Relaxed structures from a DFT study of the reaction BH2* + H* → BH* + H2(g) (elimination from an adsorbed fragment; the group's H leaves with the other site's H, and its B atom bonds to that site) at two bonded surface atoms (Si-BH2 and Si-H) on otherwise H-covered Si(110)

They can include metastable forms, forms that only their symmetry keeps from distorting, and reference structures, such as a clean host or a free molecule. Many lattices were held, and may come from another functional. Learned potentials proposed many of the starting structures, and made any amorphous part.

A slab (1 B, 25 H and 60 Si atoms), relaxed in r2SCAN+rVV10 with the first 24 atoms held:
86
Lattice="11.5311 0 0 0 10.8716 0 0 0 25" pbc="T T F"
H 0 0.499 6
H 3.844 0.499 6
H 7.687 0.499 6
H 1.922 3.578 6
H 5.766 3.578 6
H 9.609 3.578 6
H 0 5.934 6
H 3.844 5.934 6
H 7.687 5.934 6
H 1.922 9.014 6
H 5.766 9.014 6
H 9.609 9.014 6
Si 0 1.359 7.217
Si 3.844 1.359 7.217
Si 7.687 1.359 7.217
Si 1.922 2.718 7.217
Si 5.766 2.718 7.217
Si 9.609 2.718 7.217
Si 0 6.795 7.217
Si 3.844 6.795 7.217
Si 7.687 6.795 7.217
Si 1.922 8.154 7.217
Si 5.766 8.154 7.217
Si 9.609 8.154 7.217
Si 3.845 0.001 9.128
Si 7.687 0 9.127
Si 1.923 4.078 9.126
Si 5.767 4.076 9.135
Si 9.61 4.077 9.128
Si 0.001 5.432 9.126
Si 3.847 5.435 9.127
Si 7.688 5.433 9.127
Si 1.922 9.513 9.128
Si 5.766 9.513 9.127
Si 9.609 9.513 9.128
Si 0.001 10.87 9.129
Si 0.002 1.361 11.044
Si 3.845 1.361 11.045
Si 7.69 1.359 11.044
Si 1.924 2.721 11.045
Si 9.612 2.719 11.044
Si 0.002 6.792 11.043
Si 3.847 6.795 11.043
Si 7.688 6.795 11.043
Si 1.923 8.15 11.044
Si 5.767 8.154 11.043
Si 9.613 8.151 11.044
Si 5.768 2.717 11.062
Si 0.002 0.002 12.963
Si 1.922 4.077 12.964
Si 5.768 4.083 12.986
Si 9.612 4.079 12.963
Si 0.002 5.438 12.963
Si 3.843 5.438 12.965
Si 7.691 5.44 12.965
Si 1.922 9.512 12.96
Si 5.768 9.517 12.954
Si 9.615 9.511 12.96
Si 3.842 10.869 12.957
Si 7.693 10.867 12.955
Si 0.003 1.373 14.871
Si 3.849 1.368 14.858
Si 7.687 1.366 14.856
Si 1.928 2.71 14.871
Si 5.77 2.72 14.922
Si 9.608 2.71 14.869
Si 0.003 6.805 14.873
Si 3.844 6.817 14.864
Si 7.687 6.818 14.865
Si 1.921 8.153 14.873
Si 5.765 8.157 14.864
Si 9.616 8.15 14.874
H 0.001 0.499 16.084
H 3.836 0.492 16.07
H 7.697 0.49 16.068
H 1.932 3.584 16.084
H 9.606 3.583 16.082
H 0.003 5.933 16.087
H 3.855 5.944 16.079
H 7.671 5.941 16.077
H 1.923 9.024 16.087
H 5.767 9.029 16.078
H 9.615 9.024 16.087
B 5.778 3.744 16.643
H 4.757 4.03 17.191
H 6.808 3.997 17.191

A slab (1 B, 25 H and 60 Si atoms), relaxed in r2SCAN+rVV10 with the first 24 atoms held:
86
Lattice="11.5311 0 0 0 10.8716 0 0 0 25" pbc="T T F"
H 0 0.499 6
H 3.844 0.499 6
H 7.687 0.499 6
H 1.922 3.578 6
H 5.766 3.578 6
H 9.609 3.578 6
H 0 5.934 6
H 3.844 5.934 6
H 7.687 5.934 6
H 1.922 9.014 6
H 5.766 9.014 6
H 9.609 9.014 6
Si 0 1.359 7.217
Si 3.844 1.359 7.217
Si 7.687 1.359 7.217
Si 1.922 2.718 7.217
Si 5.766 2.718 7.217
Si 9.609 2.718 7.217
Si 0 6.795 7.217
Si 3.844 6.795 7.217
Si 7.687 6.795 7.217
Si 1.922 8.154 7.217
Si 5.766 8.154 7.217
Si 9.609 8.154 7.217
Si -0.001 -0.001 9.127
Si 3.844 0 9.129
Si 7.686 0 9.127
Si 1.923 4.077 9.127
Si 5.765 4.076 9.132
Si 9.609 4.079 9.126
Si 0.002 5.432 9.125
Si 3.844 5.433 9.128
Si 7.686 5.433 9.127
Si 1.922 9.514 9.127
Si 5.765 9.513 9.128
Si 9.608 9.513 9.128
Si 3.846 1.364 11.045
Si 7.686 1.362 11.043
Si 11.529 1.364 11.041
Si 1.922 2.719 11.045
Si 9.607 2.721 11.043
Si 0.002 6.788 11.042
Si 3.843 6.792 11.045
Si 7.686 6.79 11.046
Si 5.765 8.149 11.042
Si 9.613 8.142 11.037
Si 1.922 8.151 11.04
Si 5.765 2.725 11.059
Si 7.701 10.854 12.943
Si 3.852 0 12.957
Si 11.529 0.001 12.952
Si 1.918 4.078 12.964
Si 5.749 4.086 12.985
Si 9.604 4.073 12.968
Si 3.832 5.447 12.975
Si 7.681 5.433 12.969
Si 11.525 5.434 12.965
Si 1.921 9.523 12.95
Si 5.772 9.511 12.955
Si 9.617 9.499 12.951
Si 7.699 1.331 14.851
Si 0.008 1.36 14.865
Si 3.853 1.366 14.875
Si 1.926 2.707 14.869
Si 5.818 2.711 14.89
Si 9.61 2.69 14.867
Si -0.001 6.808 14.869
Si 3.827 6.837 14.87
Si 7.679 6.806 14.873
Si 9.605 8.143 14.868
Si 1.906 8.17 14.861
Si 5.763 8.155 14.87
H 0.011 0.486 16.077
H 3.837 0.48 16.079
H 7.69 0.469 16.071
H 1.904 3.582 16.079
H 9.597 3.557 16.085
H 0.011 5.94 16.085
H 7.676 5.93 16.086
H 3.803 5.991 16.097
H 1.898 9.046 16.072
H 5.769 9.034 16.079
H 9.607 9.024 16.076
B 5.304 3.244 16.711
H 4.516 4.102 16.955
H 5.692 2.541 17.598

A slab (1 B, 25 H and 60 Si atoms), relaxed in r2SCAN+rVV10 with the first 24 atoms held:
86
Lattice="11.5311 0 0 0 10.8716 0 0 0 25" pbc="T T F"
H 0 0.499 6
H 3.844 0.499 6
H 7.687 0.499 6
H 1.922 3.578 6
H 5.766 3.578 6
H 9.609 3.578 6
H 0 5.934 6
H 3.844 5.934 6
H 7.687 5.934 6
H 1.922 9.014 6
H 5.766 9.014 6
H 9.609 9.014 6
Si 0 1.359 7.217
Si 3.844 1.359 7.217
Si 7.687 1.359 7.217
Si 1.922 2.718 7.217
Si 5.766 2.718 7.217
Si 9.609 2.718 7.217
Si 0 6.795 7.217
Si 3.844 6.795 7.217
Si 7.687 6.795 7.217
Si 1.922 8.154 7.217
Si 5.766 8.154 7.217
Si 9.609 8.154 7.217
Si 0 -0.001 9.124
Si 3.845 0.008 9.142
Si 7.68 0.006 9.124
Si 1.928 4.073 9.121
Si 5.765 4.065 9.148
Si 9.609 4.075 9.125
Si 0.002 5.424 9.119
Si 3.849 5.429 9.126
Si 7.685 5.428 9.128
Si 1.924 9.518 9.128
Si 5.763 9.517 9.127
Si 9.604 9.524 9.119
Si 0 1.359 11.039
Si 7.682 1.364 11.04
Si 1.923 2.714 11.034
Si 9.607 2.717 11.042
Si 3.847 6.795 11.036
Si 7.692 6.794 11.038
Si 11.522 6.799 11.017
Si 1.92 8.142 11.032
Si 5.769 8.146 11.034
Si 9.611 8.152 11.019
Si 3.849 1.353 11.087
Si 5.763 2.732 11.103
Si 1.888 4.126 12.905
Si 11.499 5.461 12.938
Si 9.627 9.492 12.941
Si 7.715 10.843 12.926
Si 0.01 10.861 12.949
Si 5.748 4.12 13.029
Si 9.596 4.078 12.959
Si 3.823 5.46 12.966
Si 7.683 5.454 12.969
Si 1.909 9.475 12.964
Si 5.799 9.482 12.962
Si 3.852 10.787 12.983
Si 3.882 1.536 14.661
Si 7.702 1.326 14.814
Si 0.022 1.37 14.843
Si 1.902 2.768 14.788
Si 5.849 2.739 14.915
Si 9.613 2.687 14.852
Si 3.836 6.808 14.886
Si 7.698 6.805 14.887
Si 11.518 6.794 14.872
Si 1.907 8.132 14.887
Si 5.771 8.134 14.883
Si 9.612 8.153 14.87
H 7.704 0.46 16.031
H 1.932 3.618 16.012
H 0.062 0.519 16.071
H 9.596 3.541 16.078
H 3.845 5.915 16.084
H 7.711 5.919 16.091
H 11.506 5.898 16.068
H 1.898 9.031 16.082
H 5.76 9.032 16.079
H 9.624 9.045 16.069
H 4.004 1.063 16.197
B 4.841 2.187 16.608
H 4.026 2.884 17.128
H 5.57 1.493 17.256

A slab (1 B, 25 H and 60 Si atoms), relaxed in r2SCAN+rVV10 with the first 24 atoms held:
86
Lattice="11.5311 0 0 0 10.8716 0 0 0 25" pbc="T T F"
H 0 0.499 6
H 3.844 0.499 6
H 7.687 0.499 6
H 1.922 3.578 6
H 5.766 3.578 6
H 9.609 3.578 6
H 0 5.934 6
H 3.844 5.934 6
H 7.687 5.934 6
H 1.922 9.014 6
H 5.766 9.014 6
H 9.609 9.014 6
Si 0 1.359 7.217
Si 3.844 1.359 7.217
Si 7.687 1.359 7.217
Si 1.922 2.718 7.217
Si 5.766 2.718 7.217
Si 9.609 2.718 7.217
Si 0 6.795 7.217
Si 3.844 6.795 7.217
Si 7.687 6.795 7.217
Si 1.922 8.154 7.217
Si 5.766 8.154 7.217
Si 9.609 8.154 7.217
Si 0.002 0.001 9.126
Si 3.844 0.007 9.143
Si 7.684 -0.001 9.126
Si 1.926 4.072 9.128
Si 5.766 4.075 9.127
Si 9.61 4.077 9.127
Si 0.004 5.427 9.124
Si 3.844 5.432 9.127
Si 7.686 5.433 9.125
Si 1.923 9.516 9.129
Si 5.761 9.516 9.128
Si 9.612 9.52 9.121
Si 0.001 1.356 11.045
Si 7.686 1.358 11.042
Si 1.923 2.713 11.048
Si 9.609 2.713 11.042
Si 0 6.785 11.039
Si 3.834 6.793 11.042
Si 7.691 6.812 11.027
Si 9.62 8.148 11.023
Si 1.917 8.152 11.042
Si 5.755 8.151 11.04
Si 3.852 1.366 11.077
Si 5.771 2.731 11.057
Si 5.776 4.144 12.944
Si 7.704 5.469 12.945
Si 9.628 9.488 12.945
Si 7.708 10.833 12.932
Si 1.912 4.069 12.964
Si 9.596 4.075 12.958
Si 3.826 5.445 12.967
Si 11.523 5.43 12.964
Si 1.931 9.504 12.969
Si 5.782 9.49 12.97
Si 0.003 10.861 12.959
Si 3.866 10.853 12.994
Si 5.753 2.686 14.743
Si 7.63 1.307 14.829
Si 11.476 1.358 14.866
Si 1.872 2.701 14.868
Si 9.539 2.693 14.858
Si 0 6.796 14.875
Si 3.842 6.799 14.884
Si 7.696 6.802 14.874
Si 1.921 8.14 14.88
Si 5.77 8.133 14.885
Si 9.615 8.143 14.869
Si 3.745 1.249 14.963
H 7.597 0.471 16.066
H 11.481 0.487 16.08
H 1.836 3.595 16.062
H 9.531 3.555 16.078
H 3.842 5.91 16.086
H 7.706 5.904 16.069
H 11.529 5.919 16.085
H 1.914 9.02 16.088
H 5.766 9.016 16.09
H 9.615 9.034 16.069
B 4.581 2.49 16.246
H 4.063 2.972 17.195
H 5.458 10.846 18.132
H 6.035 10.764 18.597

A slab (1 B, 23 H and 60 Si atoms), relaxed in r2SCAN+rVV10 with the first 24 atoms held:
84
Lattice="11.5311 0 0 0 10.8716 0 0 0 25" pbc="T T F"
H 0 0.499 6
H 3.844 0.499 6
H 7.687 0.499 6
H 1.922 3.578 6
H 5.766 3.578 6
H 9.609 3.578 6
H 0 5.934 6
H 3.844 5.934 6
H 7.687 5.934 6
H 1.922 9.014 6
H 5.766 9.014 6
H 9.609 9.014 6
Si 0 1.359 7.217
Si 3.844 1.359 7.217
Si 7.687 1.359 7.217
Si 1.922 2.718 7.217
Si 5.766 2.718 7.217
Si 9.609 2.718 7.217
Si 0 6.795 7.217
Si 3.844 6.795 7.217
Si 7.687 6.795 7.217
Si 1.922 8.154 7.217
Si 5.766 8.154 7.217
Si 9.609 8.154 7.217
Si 0.001 0.001 9.126
Si 3.843 0.006 9.141
Si 7.685 -0.001 9.125
Si 1.925 4.072 9.127
Si 5.765 4.075 9.127
Si 9.609 4.076 9.128
Si 0.004 5.427 9.124
Si 3.843 5.432 9.126
Si 7.686 5.433 9.126
Si 1.922 9.516 9.129
Si 5.761 9.516 9.127
Si 9.612 9.519 9.122
Si 0 1.355 11.046
Si 7.685 1.358 11.042
Si 1.922 2.712 11.045
Si 9.609 2.713 11.043
Si 0.001 6.783 11.041
Si 3.833 6.794 11.04
Si 7.69 6.809 11.03
Si 5.754 8.15 11.039
Si 9.619 8.146 11.024
Si 1.916 8.154 11.043
Si 3.851 1.366 11.073
Si 5.77 2.731 11.057
Si 5.772 4.141 12.946
Si 9.628 9.486 12.945
Si 7.708 10.829 12.929
Si 1.913 4.069 12.959
Si 9.595 4.073 12.96
Si 3.825 5.447 12.965
Si 11.523 5.427 12.965
Si 7.702 5.467 12.95
Si 1.932 9.508 12.969
Si 5.78 9.491 12.967
Si 0.002 10.862 12.961
Si 3.867 10.858 12.992
Si 5.747 2.68 14.744
Si 7.627 1.304 14.827
Si 11.479 1.361 14.867
Si 1.876 2.704 14.865
Si 9.536 2.69 14.86
Si 0.002 6.795 14.874
Si 3.842 6.8 14.881
Si 7.696 6.803 14.878
Si 1.921 8.141 14.878
Si 5.769 8.134 14.882
Si 9.617 8.142 14.87
Si 3.736 1.235 14.971
H 7.6 0.468 16.063
H 11.491 0.493 16.083
H 9.523 3.548 16.083
H 1.833 3.603 16.056
H 0 5.923 16.087
H 3.843 5.913 16.084
H 7.699 5.907 16.074
H 1.913 9.018 16.089
H 5.765 9.02 16.085
H 9.625 9.033 16.07
B 4.568 2.491 16.241
H 4.043 2.965 17.189
